Relaxed structures from a DFT study of interstitial H at the Lomer edge dislocation in Ge (Fd-3m)

They can include metastable forms and reference structures, such as a clean host or a free molecule. Learned potentials proposed many of the starting structures, and made any amorphous part.

The defect in the dipole's cell (Ge560H, charge +1), relaxed in r2SCAN:
561
Lattice="19.962 -20.1924 -2.0262 19.9653 20.1924 1.9898 0 0 16.0607" pbc="T T T"
Ge 20.049 -18.035 -0.018
Ge 22.153 -16.591 -0.021
Ge 18.172 -16.549 -0.018
Ge 20.488 -12.271 -0.019
Ge 24.499 -12.273 -0.024
Ge 16.586 -12.21 -0.014
Ge 12.655 -12.089 -0.013
Ge 26.568 -10.851 -0.026
Ge 10.644 -10.763 -0.011
Ge 14.659 -10.766 -0.014
Ge 18.559 -10.792 -0.016
Ge 22.498 -10.822 -0.022
Ge 8.647 -6.772 -0.008
Ge 12.641 -6.772 -0.012
Ge 16.517 -6.61 -0.014
Ge 20.393 -6.491 -0.02
Ge 24.427 -6.456 -0.024
Ge 28.569 -6.32 -0.027
Ge 32.677 -6.321 -0.03
Ge 10.644 -5.475 -0.01
Ge 6.784 -5.264 -0.008
Ge 14.506 -5.266 -0.012
Ge 18.353 -5.058 -0.017
Ge 22.337 -5.036 -0.02
Ge 26.41 -4.972 -0.025
Ge 34.826 -4.958 -0.032
Ge 30.626 -4.797 -0.028
Ge 9.397 -1.312 -0.01
Ge 11.888 -1.314 -0.01
Ge 5.637 -0.822 -0.004
Ge 15.639 -0.825 -0.015
Ge 19.652 -0.75 -0.018
Ge 28.229 -0.755 -0.025
Ge 1.608 -0.746 -0.003
Ge 23.63 -0.744 -0.021
Ge 37.5 -0.692 -0.036
Ge 33.401 -0.558 -0.033
Ge 19.687 -19.443 1.989
Ge 22.334 -15.157 1.987
Ge 18.355 -15.132 1.99
Ge 20.394 -13.698 1.988
Ge 24.424 -13.739 1.984
Ge 16.521 -13.578 1.995
Ge 10.644 -9.427 1.997
Ge 14.659 -9.426 1.993
Ge 18.558 -9.398 1.991
Ge 22.498 -9.37 1.985
Ge 26.57 -9.347 1.982
Ge 30.612 -9.34 1.98
Ge 8.632 -8.102 1.999
Ge 12.656 -8.103 1.996
Ge 16.585 -7.981 1.993
Ge 20.488 -7.919 1.988
Ge 24.501 -7.922 1.985
Ge 28.586 -7.834 1.983
Ge 10.644 -4.174 1.998
Ge 6.871 -3.904 1.999
Ge 14.418 -3.905 1.996
Ge 18.168 -3.64 1.989
Ge 22.156 -3.603 1.988
Ge 26.282 -3.508 1.978
Ge 34.964 -3.498 1.976
Ge 30.666 -3.289 2
Ge 8.873 -2.599 1.998
Ge 12.416 -2.6 1.998
Ge 5.194 -2.218 2.003
Ge 16.094 -2.218 1.993
Ge 20.046 -2.152 1.991
Ge 24.077 -2.114 2.002
Ge 37.156 -2.11 1.972
Ge 32.998 -1.971 1.981
Ge 8.274 1.97 2.001
Ge 13.009 1.97 1.995
Ge 4.106 2.112 2.005
Ge 17.172 2.114 1.992
Ge 21.186 2.163 1.998
Ge 36.064 2.223 1.974
Ge 28.827 2.578 1.989
Ge 32.389 2.614 1.99
Ge 10.64 3.24 1.998
Ge 6.302 3.496 2.001
Ge 14.976 3.498 1.995
Ge 19.083 3.609 1.993
Ge 23.02 3.702 2.008
Ge 26.837 3.912 1.978
Ge 34.392 3.914 1.98
Ge 30.596 4.167 1.978
Ge 8.62 7.825 1.999
Ge 12.671 7.826 1.997
Ge 16.753 7.922 1.994
Ge 20.758 7.934 1.992
Ge 24.666 7.987 1.986
Ge 28.596 8.107 1.982
Ge 10.645 9.332 1.998
Ge 14.683 9.342 1.995
Ge 18.748 9.379 1.992
Ge 22.693 9.405 1.986
Ge 26.592 9.43 1.983
Ge 24.738 13.585 1.983
Ge 16.836 13.739 1.993
Ge 20.865 13.702 1.989
Ge 22.902 15.136 1.987
Ge 18.924 15.16 1.99
Ge 28.315 -2.058 2.055
Ge 25.085 2.304 2.064
Ge 20.049 -18.035 3.997
Ge 22.153 -16.591 3.994
Ge 18.173 -16.548 3.997
Ge 20.488 -12.271 3.996
Ge 24.499 -12.273 3.991
Ge 16.587 -12.209 4.002
Ge 12.655 -12.09 4.001
Ge 26.568 -10.85 3.99
Ge 10.645 -10.763 4.005
Ge 14.66 -10.767 4.001
Ge 18.56 -10.792 3.999
Ge 22.498 -10.822 3.993
Ge 8.648 -6.772 4.007
Ge 12.641 -6.773 4.003
Ge 16.516 -6.61 4.001
Ge 20.391 -6.492 3.995
Ge 24.426 -6.455 3.991
Ge 28.562 -6.316 3.99
Ge 32.677 -6.324 3.993
Ge 10.644 -5.474 4.005
Ge 6.784 -5.264 4.007
Ge 14.505 -5.266 4.004
Ge 18.353 -5.058 3.998
Ge 22.333 -5.036 3.997
Ge 26.402 -4.962 3.995
Ge 34.824 -4.958 3.985
Ge 30.628 -4.805 4.008
Ge 9.398 -1.312 4.005
Ge 11.889 -1.312 4.006
Ge 5.637 -0.822 4.011
Ge 15.647 -0.822 4
Ge 1.608 -0.746 4.013
Ge 19.677 -0.747 3.999
Ge 23.714 -0.692 4.002
Ge 37.498 -0.692 3.98
Ge 27.847 -0.557 3.995
Ge 33.399 -0.554 3.987
Ge 7.865 0.555 4.009
Ge 13.42 0.556 4.002
Ge 3.762 0.695 4.013
Ge 17.521 0.696 3.999
Ge 21.558 0.751 3.999
Ge 25.594 0.815 3.999
Ge 35.624 0.826 3.982
Ge 29.376 1.309 3.998
Ge 31.867 1.313 3.989
Ge 10.643 4.775 4.006
Ge 6.435 4.957 4.009
Ge 14.851 4.959 4.003
Ge 18.913 5.041 4.002
Ge 22.874 5.094 4.018
Ge 26.751 5.27 3.991
Ge 34.475 5.272 3.988
Ge 30.606 5.473 3.985
Ge 8.592 6.307 4.007
Ge 12.693 6.308 4.005
Ge 16.822 6.456 4.002
Ge 20.839 6.517 4.006
Ge 24.736 6.614 3.992
Ge 28.613 6.778 3.99
Ge 32.605 6.771 3.983
Ge 14.69 10.844 4.004
Ge 18.756 10.828 4.001
Ge 22.696 10.798 3.994
Ge 26.593 10.769 3.991
Ge 24.669 12.215 3.991
Ge 16.754 12.275 4.002
Ge 20.767 12.276 3.996
Ge 12.677 12.358 4.007
Ge 19.108 16.593 3.998
Ge 23.087 16.553 3.995
Ge 21.21 18.039 3.995
Ge 19.686 -19.443 6.005
Ge 22.334 -15.157 6.002
Ge 18.356 -15.131 6.005
Ge 20.394 -13.698 6.003
Ge 24.424 -13.739 5.999
Ge 16.519 -13.581 6.009
Ge 10.645 -9.427 6.013
Ge 14.659 -9.427 6.009
Ge 18.559 -9.397 6.007
Ge 22.498 -9.369 6
Ge 26.569 -9.347 5.998
Ge 30.61 -9.339 5.995
Ge 8.633 -8.101 6.014
Ge 12.657 -8.103 6.011
Ge 16.585 -7.981 6.008
Ge 20.487 -7.919 6.004
Ge 24.5 -7.922 6
Ge 28.583 -7.832 5.998
Ge 10.644 -4.174 6.013
Ge 6.871 -3.904 6.014
Ge 14.418 -3.905 6.011
Ge 18.167 -3.641 6.005
Ge 22.15 -3.601 6.003
Ge 26.267 -3.497 6
Ge 34.957 -3.495 5.992
Ge 30.62 -3.243 5.996
Ge 8.873 -2.598 6.013
Ge 12.416 -2.6 6.013
Ge 5.194 -2.218 6.018
Ge 16.094 -2.219 6.008
Ge 20.044 -2.155 6.007
Ge 24.067 -2.115 6.005
Ge 37.153 -2.11 5.987
Ge 28.239 -1.978 6.003
Ge 32.986 -1.971 5.993
Ge 8.274 1.97 6.016
Ge 13.012 1.97 6.01
Ge 4.106 2.112 6.02
Ge 17.18 2.114 6.006
Ge 21.201 2.16 6.006
Ge 25.157 2.224 6.002
Ge 36.066 2.223 5.99
Ge 28.837 2.601 6
Ge 32.385 2.602 5.997
Ge 10.642 3.239 6.013
Ge 6.303 3.495 6.016
Ge 14.982 3.496 6.01
Ge 19.095 3.603 6.007
Ge 23.077 3.646 6.002
Ge 26.836 3.906 5.997
Ge 34.388 3.907 5.993
Ge 30.61 4.174 5.995
Ge 8.62 7.825 6.015
Ge 12.671 7.825 6.012
Ge 16.753 7.922 6.01
Ge 20.759 7.935 6.012
Ge 24.67 7.985 6
Ge 28.597 8.107 5.998
Ge 10.645 9.332 6.014
Ge 14.684 9.342 6.012
Ge 18.749 9.38 6.011
Ge 22.696 9.403 6.001
Ge 26.593 9.43 5.999
Ge 24.739 13.586 5.998
Ge 16.834 13.741 6.009
Ge 20.865 13.703 6.005
Ge 22.902 15.136 6.001
Ge 18.924 15.16 6.005
Ge 20.049 -18.035 8.012
Ge 22.153 -16.591 8.009
Ge 18.173 -16.548 8.012
Ge 20.488 -12.271 8.011
Ge 24.499 -12.273 8.006
Ge 16.587 -12.209 8.015
Ge 12.655 -12.089 8.019
Ge 26.568 -10.851 8.005
Ge 10.645 -10.763 8.02
Ge 14.66 -10.766 8.018
Ge 18.559 -10.791 8.014
Ge 22.498 -10.821 8.008
Ge 8.647 -6.772 8.022
Ge 12.64 -6.773 8.019
Ge 16.515 -6.611 8.016
Ge 20.391 -6.492 8.011
Ge 24.425 -6.454 8.007
Ge 28.56 -6.31 8.003
Ge 32.666 -6.311 8.001
Ge 10.643 -5.474 8.021
Ge 6.784 -5.264 8.022
Ge 14.505 -5.266 8.019
Ge 18.351 -5.059 8.013
Ge 22.332 -5.036 8.01
Ge 26.399 -4.962 8.006
Ge 34.821 -4.957 7.999
Ge 30.612 -4.78 8.002
Ge 9.398 -1.311 8.021
Ge 11.89 -1.312 8.02
Ge 5.637 -0.822 8.026
Ge 15.649 -0.822 8.015
Ge 1.607 -0.746 8.028
Ge 19.681 -0.746 8.013
Ge 23.723 -0.693 8.01
Ge 37.497 -0.692 7.994
Ge 27.831 -0.554 8.006
Ge 33.395 -0.553 7.999
Ge 7.865 0.555 8.024
Ge 13.421 0.555 8.017
Ge 3.762 0.695 8.028
Ge 17.524 0.695 8.013
Ge 21.566 0.748 8.011
Ge 25.6 0.822 8.008
Ge 35.622 0.825 7.996
Ge 29.368 1.308 8.003
Ge 31.86 1.312 8.002
Ge 10.644 4.774 8.021
Ge 6.435 4.957 8.024
Ge 14.854 4.957 8.017
Ge 18.918 5.038 8.013
Ge 22.899 5.062 8.009
Ge 26.747 5.27 8.005
Ge 34.473 5.269 8
Ge 30.611 5.476 8.002
Ge 8.592 6.306 8.022
Ge 12.694 6.306 8.019
Ge 16.825 6.453 8.016
Ge 20.857 6.497 8.012
Ge 24.735 6.613 8.006
Ge 28.613 6.774 8.004
Ge 32.608 6.774 8
Ge 14.69 10.844 8.02
Ge 18.753 10.832 8.014
Ge 22.698 10.798 8.008
Ge 26.594 10.771 8.005
Ge 24.669 12.216 8.006
Ge 16.752 12.277 8.017
Ge 20.768 12.275 8.011
Ge 12.677 12.356 8.025
Ge 19.106 16.594 8.013
Ge 23.086 16.553 8.01
Ge 21.209 18.039 8.01
Ge 19.687 -19.443 10.02
Ge 22.334 -15.157 10.017
Ge 18.355 -15.131 10.02
Ge 20.394 -13.698 10.018
Ge 24.423 -13.739 10.014
Ge 16.52 -13.578 10.023
Ge 10.644 -9.427 10.028
Ge 14.659 -9.426 10.025
Ge 18.558 -9.398 10.022
Ge 22.498 -9.369 10.016
Ge 26.569 -9.347 10.011
Ge 30.61 -9.339 10.008
Ge 8.632 -8.102 10.03
Ge 12.656 -8.103 10.027
Ge 16.585 -7.981 10.025
Ge 20.487 -7.919 10.019
Ge 24.501 -7.921 10.014
Ge 28.583 -7.832 10.008
Ge 10.644 -4.174 10.028
Ge 6.871 -3.904 10.03
Ge 14.418 -3.905 10.026
Ge 18.167 -3.641 10.02
Ge 22.15 -3.601 10.016
Ge 26.267 -3.497 10.011
Ge 34.957 -3.495 10.005
Ge 30.619 -3.243 10.007
Ge 8.873 -2.598 10.028
Ge 12.416 -2.6 10.028
Ge 5.194 -2.218 10.033
Ge 16.094 -2.219 10.022
Ge 20.043 -2.155 10.019
Ge 24.068 -2.115 10.015
Ge 37.153 -2.11 10.002
Ge 28.238 -1.977 10.008
Ge 32.986 -1.971 10.004
Ge 8.274 1.97 10.031
Ge 13.012 1.97 10.024
Ge 4.106 2.112 10.035
Ge 17.181 2.113 10.02
Ge 21.201 2.16 10.015
Ge 25.157 2.224 10.013
Ge 36.066 2.223 10.003
Ge 28.837 2.601 10.005
Ge 32.385 2.602 10.007
Ge 10.642 3.239 10.028
Ge 6.303 3.495 10.031
Ge 14.982 3.496 10.025
Ge 19.095 3.603 10.02
Ge 23.077 3.646 10.017
Ge 26.836 3.907 10.012
Ge 34.388 3.907 10.007
Ge 30.61 4.174 10.009
Ge 8.62 7.825 10.029
Ge 12.671 7.825 10.026
Ge 16.755 7.92 10.022
Ge 20.759 7.935 10.01
Ge 24.67 7.985 10.013
Ge 28.597 8.107 10.01
Ge 10.645 9.331 10.028
Ge 14.686 9.339 10.025
Ge 18.749 9.379 10.017
Ge 22.696 9.403 10.015
Ge 26.593 9.43 10.012
Ge 24.738 13.586 10.014
Ge 16.832 13.742 10.024
Ge 20.864 13.703 10.019
Ge 22.901 15.136 10.017
Ge 18.922 15.16 10.02
Ge 20.049 -18.035 12.027
Ge 22.153 -16.591 12.024
Ge 18.172 -16.548 12.027
Ge 20.488 -12.271 12.027
Ge 24.499 -12.273 12.022
Ge 16.586 -12.21 12.031
Ge 12.655 -12.089 12.034
Ge 26.568 -10.85 12.019
Ge 10.644 -10.763 12.036
Ge 14.659 -10.766 12.033
Ge 18.559 -10.792 12.03
Ge 22.498 -10.822 12.023
Ge 8.647 -6.772 12.037
Ge 12.641 -6.772 12.034
Ge 16.516 -6.609 12.032
Ge 20.391 -6.492 12.026
Ge 24.426 -6.455 12.022
Ge 28.563 -6.316 12.016
Ge 32.678 -6.325 12.007
Ge 10.644 -5.474 12.036
Ge 6.784 -5.264 12.037
Ge 14.505 -5.266 12.033
Ge 18.353 -5.057 12.028
Ge 22.334 -5.036 12.023
Ge 26.402 -4.962 12.016
Ge 34.825 -4.959 12.011
Ge 30.629 -4.805 11.995
Ge 9.398 -1.311 12.036
Ge 11.889 -1.312 12.035
Ge 5.637 -0.822 12.041
Ge 15.647 -0.822 12.03
Ge 1.608 -0.746 12.043
Ge 19.677 -0.747 12.026
Ge 23.714 -0.692 12.018
Ge 37.498 -0.692 12.009
Ge 27.846 -0.557 12.016
Ge 33.399 -0.554 12.009
Ge 7.865 0.555 12.039
Ge 13.42 0.556 12.032
Ge 3.762 0.695 12.043
Ge 17.521 0.696 12.028
Ge 21.558 0.751 12.021
Ge 25.593 0.816 12.017
Ge 35.624 0.826 12.01
Ge 29.375 1.308 12.007
Ge 31.866 1.313 12.014
Ge 10.643 4.775 12.035
Ge 6.434 4.957 12.039
Ge 14.851 4.959 12.031
Ge 18.914 5.04 12.025
Ge 22.873 5.094 12
Ge 26.75 5.269 12.018
Ge 34.475 5.272 12.011
Ge 30.605 5.474 12.018
Ge 8.591 6.307 12.037
Ge 12.693 6.307 12.033
Ge 16.822 6.455 12.03
Ge 20.839 6.517 12.017
Ge 24.736 6.614 12.02
Ge 28.612 6.778 12.018
Ge 32.605 6.771 12.018
Ge 14.691 10.843 12.03
Ge 18.756 10.827 12.027
Ge 22.696 10.798 12.022
Ge 26.593 10.768 12.02
Ge 24.669 12.215 12.021
Ge 16.754 12.274 12.029
Ge 20.766 12.276 12.025
Ge 12.678 12.355 12.028
Ge 19.106 16.593 12.028
Ge 23.086 16.553 12.025
Ge 21.209 18.039 12.025
Ge 19.688 -19.443 14.035
Ge 22.333 -15.157 14.032
Ge 18.354 -15.132 14.036
Ge 20.393 -13.699 14.033
Ge 24.423 -13.739 14.029
Ge 16.519 -13.579 14.039
Ge 10.644 -9.426 14.043
Ge 14.66 -9.426 14.039
Ge 18.558 -9.398 14.038
Ge 22.498 -9.37 14.031
Ge 26.571 -9.347 14.027
Ge 30.612 -9.34 14.024
Ge 8.632 -8.102 14.045
Ge 12.657 -8.102 14.042
Ge 16.585 -7.98 14.039
Ge 20.488 -7.919 14.034
Ge 24.501 -7.922 14.029
Ge 28.586 -7.834 14.023
Ge 10.644 -4.174 14.043
Ge 6.871 -3.904 14.045
Ge 14.418 -3.906 14.041
Ge 18.169 -3.641 14.036
Ge 22.156 -3.604 14.031
Ge 26.283 -3.507 14.033
Ge 34.965 -3.499 14.02
Ge 30.668 -3.291 14.003
Ge 8.872 -2.599 14.043
Ge 12.416 -2.6 14.043
Ge 5.194 -2.219 14.048
Ge 16.094 -2.218 14.037
Ge 20.046 -2.153 14.035
Ge 24.076 -2.114 14.017
Ge 28.319 -2.058 13.957
Ge 37.156 -2.11 14.017
Ge 32.998 -1.973 14.016
Ge 8.273 1.97 14.046
Ge 13.009 1.97 14.039
Ge 17.171 2.115 14.034
Ge 21.186 2.162 14.024
Ge 36.064 2.223 14.019
Ge 25.082 2.304 13.952
Ge 28.827 2.578 14.016
Ge 32.388 2.615 14.012
Ge 10.64 3.24 14.043
Ge 6.302 3.496 14.046
Ge 14.976 3.498 14.039
Ge 19.083 3.608 14.035
Ge 23.018 3.703 14.011
Ge 26.837 3.911 14.031
Ge 34.392 3.914 14.02
Ge 30.595 4.168 14.025
Ge 8.62 7.825 14.044
Ge 12.671 7.825 14.041
Ge 16.753 7.922 14.038
Ge 20.758 7.934 14.031
Ge 24.665 7.987 14.026
Ge 28.595 8.107 14.027
Ge 10.645 9.332 14.042
Ge 14.683 9.342 14.039
Ge 18.748 9.379 14.036
Ge 22.693 9.405 14.03
Ge 26.592 9.43 14.028
Ge 24.738 13.585 14.028
Ge 16.835 13.739 14.037
Ge 20.864 13.702 14.034
Ge 22.902 15.136 14.032
Ge 18.924 15.16 14.035
Ge 4.106 2.112 14.05
H 26.67 0.073 16.038
Ge 13.416 0.556 16.047
Ge 17.507 0.7 16.044
Ge 21.523 0.763 16.041
Ge 35.626 0.824 16.026
Ge 25.204 1.047 16.038
Ge 29.429 1.329 16.033
Ge 31.904 1.337 16.032
Ge 14.85 4.959 16.047
Ge 18.912 5.04 16.044
Ge 22.877 5.089 16.04
Ge 26.74 5.275 16.035
Ge 34.472 5.271 16.03
Ge 30.604 5.471 16.032
Ge 12.692 6.308 16.049
Ge 16.82 6.456 16.046
Ge 20.84 6.514 16.042
Ge 24.73 6.62 16.036
Ge 28.612 6.776 16.035
Ge 32.603 6.771 16.031
Ge 14.69 10.845 16.048
Ge 18.756 10.828 16.044
Ge 22.696 10.798 16.038
Ge 26.593 10.769 16.036
Ge 24.668 12.216 16.036
Ge 16.754 12.275 16.046
Ge 20.766 12.276 16.041
Ge 12.677 12.358 16.047
Ge 19.108 16.592 16.043
Ge 23.087 16.552 16.04
Ge 21.21 18.039 16.04
Ge 7.865 0.555 16.054
Ge 3.762 0.695 16.058
Ge 10.643 4.775 16.051
Ge 6.434 4.957 16.054
Ge 8.591 6.307 16.052
